Relaxed structures from a DFT study of randomly placed Si atoms on Hf sites in HfN (Fm-3m); 5.8 per 100 lattice sites, or 12% of the Hf sites

They can include metastable forms, forms that only their symmetry keeps from distorting, and reference structures, such as a clean host or a free molecule. Many lattices were held, and may come from another functional. Learned potentials proposed many of the starting structures, and made any amorphous part.

A periodic cell (92 Hf, 104 N and 12 Si atoms), relaxed in PBEsol with the lattice free:
208
Lattice="6.708 -8.9502 6.7217 -11.1476 -6.6901 -0.0022 4.4538 -6.6851 -11.1478" pbc="T T T"
N -4.443 -15.766 -8.924
Hf -4.448 -13.375 -8.928
N -2.234 -13.404 -8.936
Hf 0.006 -13.393 -8.913
N -4.464 -11.182 -8.931
N 0.007 -11.152 -8.908
Hf 2.229 -11.158 -8.909
Hf -2.236 -11.127 -8.88
Hf -0.019 -8.923 -8.895
Hf 4.441 -8.921 -8.917
N 2.215 -8.739 -8.913
Si 2.275 -6.833 -8.868
N 4.288 -6.697 -8.898
N 2.234 -6.704 -6.971
N 6.684 -11.135 -6.895
Hf -2.228 -17.855 -6.683
N 0.021 -17.874 -6.684
Hf 0.016 -15.651 -6.677
Hf -4.467 -15.617 -6.654
N -2.223 -15.627 -6.711
N -4.452 -13.389 -6.688
Hf -2.236 -13.382 -6.725
N 0.009 -13.405 -6.672
Hf 2.25 -13.39 -6.664
N 4.455 -13.392 -6.678
Hf 6.653 -13.341 -6.67
N -6.689 -11.15 -6.682
Hf -4.446 -11.15 -6.676
Hf -0.014 -11.162 -6.667
N 2.217 -11.17 -6.668
Hf 4.464 -11.162 -6.668
Hf 2.253 -8.954 -6.692
N 4.462 -8.933 -6.682
Hf -0.014 -6.699 -6.707
Hf 4.473 -6.695 -6.658
Hf 2.216 -4.454 -6.694
N 2.26 -15.638 -6.635
N -2.228 -11.166 -6.588
Hf -2.266 -8.932 -6.634
N 0.013 -8.934 -6.432
N -4.494 -8.912 -6.233
N 6.534 -17.874 -4.453
N -2.222 -13.432 -4.499
Hf -6.722 -11.212 -4.45
Si 0.233 -8.892 -4.533
N 0.014 -6.941 -4.473
Hf -2.228 -6.647 -4.508
Hf 0.006 -4.468 -4.469
N 0.002 -20.1 -4.43
Hf 2.254 -20.119 -4.439
N -2.217 -17.866 -4.431
Hf -0.034 -17.871 -4.436
N 2.446 -17.879 -4.395
Si 4.529 -17.886 -4.428
N 4.507 -15.845 -4.426
N -4.464 -15.62 -4.426
Hf -2.223 -15.594 -4.45
N 0.004 -15.629 -4.428
Hf 2.256 -15.645 -4.422
Hf 6.769 -15.634 -4.442
Hf -4.451 -13.394 -4.422
Hf -0.006 -13.415 -4.432
N 2.25 -13.42 -4.413
Hf 4.494 -13.39 -4.446
N 6.707 -13.413 -4.435
Hf 8.913 -13.445 -4.432
Hf -2.226 -11.255 -4.376
Hf 2.22 -11.194 -4.435
N 4.467 -11.171 -4.418
Hf 6.708 -11.19 -4.446
N -4.468 -11.005 -4.405
N -0.01 -10.977 -4.428
N 2.049 -8.94 -4.424
Hf 4.465 -8.921 -4.443
Hf 2.238 -6.678 -4.436
N 4.463 -6.72 -4.404
N 2.217 -4.456 -4.435
Si -4.548 -9.165 -4.318
N -6.537 -8.949 -4.302
N -2.592 -8.907 -4.345
N 8.956 -15.638 -3.946
Si -1.907 -8.809 -2.687
N -0.106 -8.9 -2.571
N 4.496 -17.874 -2.456
N -4.78 -8.961 -2.373
Si -6.658 -8.963 -2.289
N -8.618 -8.923 -2.272
N -2.244 -7.097 -2.254
N -6.663 -6.899 -2.255
N 0.002 -4.431 -2.254
Hf 0.018 -20.099 -2.186
Hf -2.209 -17.851 -2.195
N 0.02 -17.883 -2.207
Hf 2.268 -17.888 -2.194
Hf 0.039 -15.661 -2.182
Hf 4.468 -15.679 -2.179
Hf -4.474 -15.587 -2.197
N 2.261 -15.63 -2.202
N 6.856 -15.65 -2.221
N -2.208 -15.352 -2.204
N -4.504 -13.421 -2.207
N -0.096 -13.444 -2.18
Hf 2.231 -13.384 -2.183
N 4.461 -13.425 -2.231
Hf 6.714 -13.426 -2.211
N 8.94 -13.437 -2.199
Hf -4.463 -11.202 -2.165
Hf 0.043 -11.166 -2.202
N 2.235 -11.171 -2.214
Hf 4.434 -11.174 -2.189
N 6.686 -11.163 -2.214
N -6.691 -10.975 -2.239
N -2.265 -10.454 -2.164
Hf 2.192 -8.944 -2.174
N 4.434 -8.922 -2.188
Hf -4.478 -6.695 -2.229
Hf 0.036 -6.659 -2.22
N 2.215 -6.711 -2.244
Hf 4.411 -6.703 -2.178
N -4.444 -4.533 -2.224
Hf -2.224 -4.536 -2.208
Hf 2.222 -4.477 -2.23
Hf -0.077 -2.218 -2.238
Si -2.026 -13.459 -1.937
Si -2.184 -10.68 -0.355
N -6.698 -8.928 -0.241
N -2.196 -13.507 -0.069
Hf -2.231 -2.205 -0.052
N -2.217 -17.901 0.024
Hf 0.021 -17.882 0.021
Hf -2.213 -15.698 0.034
Hf 2.25 -15.662 0.034
N 4.473 -15.654 0.039
N -4.457 -15.624 0.031
N 0.022 -15.629 0.048
Hf -4.448 -13.36 0.008
Hf 4.488 -13.428 0.003
N 6.706 -13.407 0.013
Hf -6.71 -11.161 0.013
N -3.901 -11.163 -0.024
N 4.438 -11.164 0.035
Hf 6.709 -11.184 0.044
N -0.421 -11.133 -0.01
Hf 2.212 -11.139 0.034
Hf -4.48 -8.956 0.011
Hf -8.911 -8.904 -0.049
Hf 0.043 -8.906 0.047
Hf 4.448 -8.908 0.029
N -8.93 -6.7 -0.002
Hf -6.678 -6.741 -0.019
N -4.444 -6.738 -0.004
Hf -2.221 -6.704 0.002
N 0.003 -6.701 0.027
Hf 2.221 -6.701 0.012
N 4.442 -6.701 0.025
Hf -4.438 -4.483 0.024
Hf -0.028 -4.473 -0.026
N -2.24 -4.446 0.018
N -6.67 -4.239 0.007
N -0.02 -2.238 -0.001
Hf 0.025 -13.371 0.06
N -2.202 -8.964 0.086
N 2.276 -13.423 0.194
N 2.233 -4.449 0.239
N 2.254 -8.911 0.255
Si 2.386 -13.491 2.11
Hf -2.234 -17.883 2.245
N -4.439 -13.41 2.247
Hf -2.231 -13.378 2.237
N 0.031 -13.422 2.25
N 4.355 -13.43 2.246
N -7.021 -11.171 2.241
Hf -4.374 -11.17 2.201
Hf 0.008 -11.204 2.225
N 2.238 -10.701 2.246
Hf -6.63 -8.97 2.198
N -4.403 -8.93 2.24
N 0.165 -8.925 2.24
Si 2.08 -8.888 2.23
N 2.235 -7.021 2.243
N -2.225 -6.705 2.238
Hf 0.005 -6.68 2.247
Hf 4.48 -6.675 2.214
N 0.286 -4.463 2.23
Si 2.223 -4.232 2.206
Hf -4.413 -15.632 2.278
N -2.193 -15.635 2.264
Hf 0.021 -15.589 2.264
N 2.252 -15.32 2.259
N -2.192 -11.16 2.288
Hf 4.423 -11.188 2.268
N 6.681 -11.191 2.263
Hf -2.217 -8.951 2.306
N 4.444 -8.929 2.461
N 2.269 -8.899 4.224
Si 4.138 -8.752 4.31
Hf 2.254 -11.287 4.397
N 4.443 -6.846 4.429
N -4.427 -15.645 4.463
Hf -2.158 -15.636 4.501
Hf -4.43 -13.426 4.476
N -2.202 -13.409 4.463
Hf 0.041 -13.413 4.475
N 4.473 -11.293 4.454
Hf -2.197 -11.196 4.526
Hf 0.036 -8.943 4.501
N 0.037 -11.187 4.684
Hf 6.688 -8.956 6.685

A periodic cell (92 Hf, 104 N and 12 Si atoms), relaxed in PBEsol with the lattice free:
208
Lattice="-11.1667 -0.033 -6.7195 -4.4448 8.9586 8.9667 4.477 8.9408 -8.9326" pbc="T T T"
N -6.679 8.899 -13.44
Hf -4.44 8.906 -13.435
N -8.89 4.453 -11.178
Hf -8.878 6.658 -11.188
N -6.661 6.673 -11.176
Hf -4.438 6.651 -11.203
Hf -6.682 8.934 -11.18
Hf -2.205 8.923 -11.185
N -6.664 11.163 -11.19
Hf -4.459 11.168 -11.163
N 0.033 8.917 -11.141
Hf -8.884 11.178 -11.145
N -4.448 8.918 -10.932
N -6.687 4.434 -8.97
Hf -8.915 4.45 -8.958
N -8.928 6.694 -8.952
N -4.427 6.884 -8.959
Si -4.439 8.775 -8.991
N -6.44 8.914 -8.963
N -2.464 8.956 -8.967
Hf -6.702 11.154 -8.989
Hf -6.645 6.652 -8.92
Hf -2.2 6.719 -8.944
Hf -8.914 8.925 -8.927
Hf 0 8.936 -8.905
N 2.227 8.928 -8.945
N -8.931 11.177 -8.931
Hf -2.174 11.184 -8.944
Hf -8.863 13.413 -8.926
N -4.448 11.136 -8.849
N -6.653 13.366 -8.496
N -4.45 9.031 -7.081
Si -4.435 10.861 -7.067
Hf -2.193 8.986 -6.763
N -11.14 2.221 -6.668
Hf -8.905 2.211 -6.722
N -6.685 2.213 -6.707
Hf -6.669 4.444 -6.732
N -8.893 4.464 -6.698
N -3.872 4.482 -6.689
Hf -4.452 6.645 -6.732
N -11.123 6.687 -6.672
Hf -8.892 6.715 -6.71
N -6.679 6.694 -6.71
N 2.224 6.671 -6.687
N -8.925 8.928 -6.709
Hf -6.674 8.902 -6.735
Hf 2.237 8.929 -6.698
N 0.032 8.975 -6.678
N -11.135 11.149 -6.697
Hf -8.944 11.164 -6.713
N -6.286 11.231 -6.69
N -2.654 11.187 -6.698
Hf 0.012 11.175 -6.706
N 2.222 11.174 -6.718
Si -6.309 13.099 -6.69
N -8.941 13.381 -6.703
N -4.531 13.385 -6.682
Hf -2.252 13.42 -6.692
Hf -8.87 15.597 -6.702
N -6.669 15.651 -6.682
Hf -0.035 6.788 -6.639
Si -2.05 4.311 -6.343
N -2.25 6.745 -6.328
N -6.651 13.361 -4.885
Si -2.636 7.063 -4.563
N -6.266 8.935 -4.563
Hf -11.15 2.202 -4.462
N -8.921 2.22 -4.46
Hf -6.692 2.222 -4.488
N -4.393 2.203 -4.462
N -2.176 4.271 -4.489
N -11.154 4.441 -4.464
Hf -4.475 4.402 -4.509
Hf -8.901 4.472 -4.451
N -6.691 4.453 -4.464
Hf -11.162 6.694 -4.467
N -8.918 6.696 -4.474
Hf -6.657 6.701 -4.503
N -4.379 6.683 -4.496
Hf -8.835 8.935 -4.491
N -2.638 8.89 -4.5
Hf 0.069 8.952 -4.465
Hf -11.068 11.188 -4.454
N -8.898 11.164 -4.504
Hf -2.222 11.196 -4.452
N 0.044 11.209 -4.459
N -11.171 13.406 -4.466
Hf -8.867 13.378 -4.484
Hf -11.127 15.614 -4.454
N -8.899 15.624 -4.48
Hf -6.663 15.607 -4.459
Hf 0.085 4.522 -4.43
N 0.079 6.738 -4.445
N 2.237 8.949 -4.45
Hf -6.681 11.158 -4.411
Hf -4.45 13.366 -4.391
N -2.218 13.378 -4.446
Hf 0.025 13.439 -4.447
N -4.436 15.614 -4.44
N -11.068 8.946 -4.328
N -4.439 11.036 -4.338
Si -4.486 9.248 -4.21
N -2.222 6.704 -2.859
N -2.208 2.249 -2.568
Si -11.096 8.945 -2.479
Hf -6.703 8.872 -2.353
N -4.483 8.927 -2.442
Hf -4.462 2.224 -2.252
N -4.436 4.453 -2.269
N -6.663 6.681 -2.262
N -11.171 7.015 -2.259
Hf -8.914 11.184 -2.283
N -6.699 2.235 -2.249
Hf 0.028 2.233 -2.177
Hf -11.154 4.444 -2.25
N -8.905 4.439 -2.248
Hf -6.686 4.48 -2.228
Hf -2.198 4.542 -2.237
N 0.026 4.486 -2.225
Hf -13.377 6.701 -2.242
Hf -8.948 6.686 -2.231
Hf -4.408 6.689 -2.214
Hf -0.051 6.749 -2.227
N -9.182 8.937 -2.246
Hf -2.224 8.937 -2.213
N 0.047 8.958 -2.226
N -11.179 10.893 -2.232
N -2.187 11.169 -2.24
Hf 0.016 11.17 -2.23
Hf -11.122 13.401 -2.227
N -8.894 13.407 -2.189
Hf -6.67 13.393 -2.184
Hf -2.25 13.378 -2.187
N 0.028 13.426 -2.199
N -6.67 15.641 -2.17
Hf -4.459 15.618 -2.189
N -2.204 15.628 -2.182
Hf 0.047 15.683 -2.227
Hf -4.424 11.164 -2.067
N -4.459 13.395 -2.12
N -6.677 11.132 -2.049
Si -6.83 10.791 -0.307
N -6.73 8.98 -0.16
Hf -4.364 8.878 -0.106
Hf -2.217 2.241 -0.002
N -4.419 2.257 -0.017
Hf -8.929 4.54 -0.033
N -6.694 4.488 0.011
Hf -4.439 4.502 -0.011
N -2.23 4.476 0.027
Hf -0.021 4.513 -0.005
N -13.369 6.696 0.009
Hf -11.147 6.695 0.007
N -8.919 6.723 0.017
Hf -6.691 6.734 -0.031
N -4.471 6.715 0.038
Hf -13.361 8.931 0.021
N -11.157 8.943 -0.023
Hf -8.967 8.885 -0.026
Hf 0.003 8.935 0.02
N -8.596 11.137 0.008
N -13.317 11.167 0.017
Hf -11.094 11.171 0.027
Hf -2.152 11.169 0.021
Hf -0.028 13.414 0.044
N -6.687 13.486 -0.035
Hf -2.243 15.633 0.048
N 0.028 15.659 0.025
Hf -2.216 6.751 0.089
Hf -8.825 13.392 0.064
Hf -4.553 13.364 0.118
N -2.258 13.397 0.074
N -4.445 15.614 0.06
N -5.141 11.074 0.325
N -2.171 8.976 0.516
Si -5.55 10.286 1.901
N -4.469 4.483 2.231
Hf -2.233 4.473 2.247
Hf -4.427 6.707 2.246
N -13.347 8.915 2.239
Hf -8.978 6.692 2.251
N -2.219 6.72 2.256
N -6.695 6.924 2.268
Hf -11.103 8.978 2.279
N -8.748 8.954 2.272
N -4.22 9.104 2.251
Si -2.426 9.351 2.303
N -2.169 11.123 2.27
Hf -8.866 11.239 2.297
Hf -2.269 13.392 2.297
N -4.682 13.525 2.346
Si -6.992 8.679 2.577
N -6.57 11.446 2.72
N -2.154 9.003 4.15
N -6.701 8.94 4.379
N -2.236 4.498 4.462
Hf -6.69 6.632 4.548
N -4.456 6.742 4.46
N -11.159 8.929 4.487
Hf -8.962 8.955 4.544
Hf -2.253 11.231 4.51
Hf -4.43 8.967 4.552
N -4.569 11.212 4.588
Si -6.385 11.393 4.557
Hf -6.665 8.939 6.714
N -4.447 8.975 6.75
Hf -4.447 8.957 8.943

A periodic cell (92 Hf, 104 N and 12 Si atoms), relaxed in PBEsol with the lattice free:
208
Lattice="0.0073 -8.9269 8.902 -4.4528 8.938 8.9093 -13.3705 -2.2316 -2.2362" pbc="T T T"
N -8.905 -2.252 -0.532
Hf -11.118 -2.242 -0.019
N -13.354 -1.985 -0.045
Hf -8.915 -0.007 -0.009
N -6.704 -0.016 -0.023
Hf -4.449 0 0.003
N -13.342 0.039 1.849
N -13.377 -4.471 2.204
Hf -11.129 -4.445 2.214
Hf -13.33 -2.218 2.214
N -11.129 -2.222 2.227
Hf -8.923 -2.202 2.232
N -6.697 -2.245 2.218
Hf -4.475 -2.223 2.217
N -2.22 -2.229 2.245
Hf -11.112 0.001 2.203
Hf -6.677 -0.019 2.202
N -4.455 -0.001 2.249
Hf -2.225 0.005 2.218
N -11.143 2.224 2.23
Hf -8.937 2.216 2.217
N -6.667 2.232 2.233
Hf -4.432 2.225 2.222
N -8.909 -4.46 2.516
N -8.875 0.019 2.49
Hf -11.181 -6.734 4.435
Si -8.926 -4.685 4.443
Hf -13.336 -4.453 4.442
N -6.929 -4.486 4.441
N -2.226 -4.451 4.45
Hf -11.128 -2.209 4.436
N -4.439 -2.242 4.441
N -8.895 -1.946 4.427
Hf -13.319 -0.006 4.409
N -10.869 0.028 4.426
Si -8.89 0.001 4.44
N -2.204 0.013 4.437
Hf -11.12 2.222 4.432
Hf -2.201 2.24 4.433
Hf -15.574 2.27 4.392
N -6.68 4.457 4.447
N -8.922 -6.527 4.452
N -10.873 -4.472 4.452
Hf -4.429 -4.475 4.462
N -13.373 -2.24 4.451
Hf -6.671 -2.218 4.454
Hf -2.222 -2.221 4.458
N -15.522 0.037 4.547
N -6.853 0.012 4.461
Hf -4.419 0.002 4.478
N -8.884 2.026 4.458
Hf -6.676 2.247 4.458
N -4.451 2.227 4.475
Hf -13.371 4.471 4.46
Hf -8.935 4.466 4.467
Hf -4.433 4.452 4.464
N -13.351 2.239 4.61
N -13.393 -6.703 4.833
N -8.909 -4.482 6.409
N -8.908 0.015 6.476
Si -15.394 0.246 6.461
N -13.538 0.031 6.622
N -15.292 2.127 6.637
N -8.907 -9.032 6.69
Hf -6.655 -8.92 6.67
N -2.223 -6.942 6.654
N -11.275 -6.776 6.703
Hf -8.891 -6.732 6.69
N -6.701 -6.694 6.673
Hf -4.454 -6.709 6.669
Si -13.567 -6.487 6.711
N -13.491 -4.64 6.702
Hf -6.661 -4.479 6.67
Hf -2.227 -4.497 6.662
Hf -11.123 -4.448 6.672
N -4.437 -4.448 6.677
Hf -13.339 -2.281 6.651
N -11.108 -2.248 6.653
Hf -8.911 -2.216 6.655
N -6.688 -2.24 6.671
Hf -4.454 -2.216 6.677
Hf -11.149 -0.019 6.658
Hf -6.656 0.004 6.705
N -4.423 0.018 6.689
Hf -2.2 -0.008 6.699
N -11.406 2.206 6.659
Hf -4.448 2.233 6.726
Hf -8.914 2.255 6.676
Si -13.318 2.35 6.686
N -13.364 4.184 6.68
Hf -15.612 4.422 6.659
Hf -6.692 4.45 6.675
Hf -11.108 4.455 6.681
N -8.892 4.464 6.671
N -4.461 4.451 6.683
N -15.452 6.651 6.658
Hf -8.865 6.667 6.694
Hf -4.446 6.698 6.697
N -13.334 -8.878 6.809
Si -11.556 -8.573 6.764
N -6.707 2.251 6.784
N -2.193 -2.278 6.909
N -11.376 -8.89 8.604
N -13.342 2.221 8.637
N -2.198 -8.933 8.671
N -13.378 -6.8 8.674
Si -13.382 -8.949 8.838
Hf -11.121 -6.653 8.944
N -8.889 -6.708 8.895
Hf -6.666 -6.708 8.89
N -4.445 -6.714 8.896
Hf -2.243 -6.721 8.877
Hf -8.918 -4.485 8.897
N -6.675 -4.46 8.905
Hf -4.455 -4.491 8.89
Hf -13.342 -4.449 8.942
N -11.136 -4.447 8.908
N -2.079 -4.289 8.921
N -4.208 -2.258 8.905
Hf -15.594 -2.203 8.871
N -13.363 -2.239 8.919
Hf -11.123 -2.225 8.856
N -8.881 -2.237 8.888
Hf -6.683 -2.229 8.901
Si -2.267 -2.244 8.892
N -2.165 -0.418 8.905
Hf -13.357 -0.006 8.904
N -11.143 0.004 8.902
Hf -8.916 0.004 8.91
Hf -4.418 0.043 8.893
N -6.688 0.113 8.921
Hf -15.579 2.229 8.93
Hf -11.136 2.241 8.888
N -8.614 2.242 8.913
N -4.926 2.248 8.909
N -6.69 4.288 8.914
Hf -17.783 4.466 8.898
N -15.564 4.465 8.867
Hf -13.361 4.484 8.865
N -11.166 4.476 8.885
Hf -8.95 4.476 8.89
Hf -4.466 4.458 8.897
Hf -11.169 6.692 8.879
N -8.905 6.707 8.911
Hf -6.661 6.717 8.896
N -4.457 6.686 8.916
Hf -4.433 8.871 8.889
N -15.551 0.02 8.993
Si -6.731 2.333 9.015
N -2.209 -2.244 10.964
N -6.696 2.248 10.959
N -15.561 -6.678 11.099
Hf -13.336 -6.67 11.133
N -1.96 -6.689 11.094
Hf -11.139 -4.453 11.134
N -8.894 -4.455 11.122
N -4.449 -4.455 11.131
Hf -6.657 -4.442 11.131
N -15.588 -2.229 11.081
Hf -13.378 -2.196 11.14
Hf -8.917 -2.216 11.123
N -6.675 -2.218 11.115
Hf -4.445 -2.223 11.12
N -13.357 0.001 11.114
Hf -11.144 0.001 11.144
N -8.897 0.001 11.112
Hf -6.669 -0.003 11.096
N -4.445 0.016 11.121
Hf -17.803 2.226 11.103
N -11.161 2.25 11.133
Hf -8.956 2.227 11.133
Hf -4.388 2.237 11.084
N -15.58 2.266 11.114
Hf -11.155 4.476 11.112
N -8.906 4.473 11.135
N -4.443 4.481 11.148
Hf -2.243 -4.469 11.156
Hf -15.591 -4.44 11.155
N -13.368 -4.417 11.154
N -11.151 -2.222 11.217
Hf -15.593 0.02 11.157
Hf -13.36 2.225 11.155
Hf -6.679 4.49 11.158
N -15.573 -4.424 13.349
Hf -15.629 -2.182 13.348
Hf -6.666 -2.245 13.345
Hf -8.917 0.019 13.343
N -8.887 2.242 13.349
N -4.466 2.242 13.306
N -11.153 -4.156 13.372
N -9.143 -2.236 13.367
N -4.457 -2.216 13.35
N -11.161 -0.274 13.37
Hf -13.419 0.047 13.369
Hf -4.424 0.04 13.366
Hf -11.123 2.22 13.357
Hf -6.674 2.233 13.376
N -6.675 -0.005 13.539
Si -11.079 -2.215 13.568
N -13.345 -2.195 13.696
N -15.636 0.007 13.927
N -11.097 -2.216 15.427
Si -13.682 -1.864 15.517
N -6.655 -1.998 15.581
N -8.669 -0.009 15.571
Si -6.672 -0.002 15.559
N -4.668 0.011 15.583
Hf -4.45 2.253 15.564
